Relaxed crystal structures

Mn5Ga2Si (C2/m), relaxed in r2SCAN:
{"group": "C2/m", "cell": {"a": 8.195, "b": 3.751, "c": 7.552, "beta": 117.36}, "sites": [["Mn", "2a", 0, 0, 0], ["Mn", "4i", 0.2471, 0, 0.8693], ["Mn", "4i", 0.2544, 0, 0.3815], ["Ga", "4i", 0.4968, 0, 0.2424], ["Si", "2c", 0, 0, 0.5]]}

Ni6GaSi (Fm-3m), relaxed in r2SCAN:
{"group": "Fm-3m", "cell": {"a": 7.001}, "sites": [["Ni", "24d", 0, 0.25, 0.25], ["Ga", "4a", 0, 0, 0], ["Si", "4b", 0.5, 0.5, 0.5]]}
